Relaxed crystal structures

CaSiN2 (I-42d), no spin, relaxed in r2SCAN:
{"group": "I-42d", "cell": {"a": 5.23, "c": 7.008}, "sites": [["Si", "4a", 0, 0, 0], ["Ca", "4b", 0, 0, 0.5], ["N", "8d", 0.1466, 0.25, 0.125]]}

Ca4P2O (I4/mmm), no spin, relaxed in r2SCAN:
{"group": "I4/mmm", "cell": {"a": 4.486, "c": 15.043}, "sites": [["Ca", "4c", 0, 0.5, 0], ["Ca", "4e", 0, 0, 0.1732], ["P", "4e", 0, 0, 0.3638], ["O", "2a", 0, 0, 0]]}
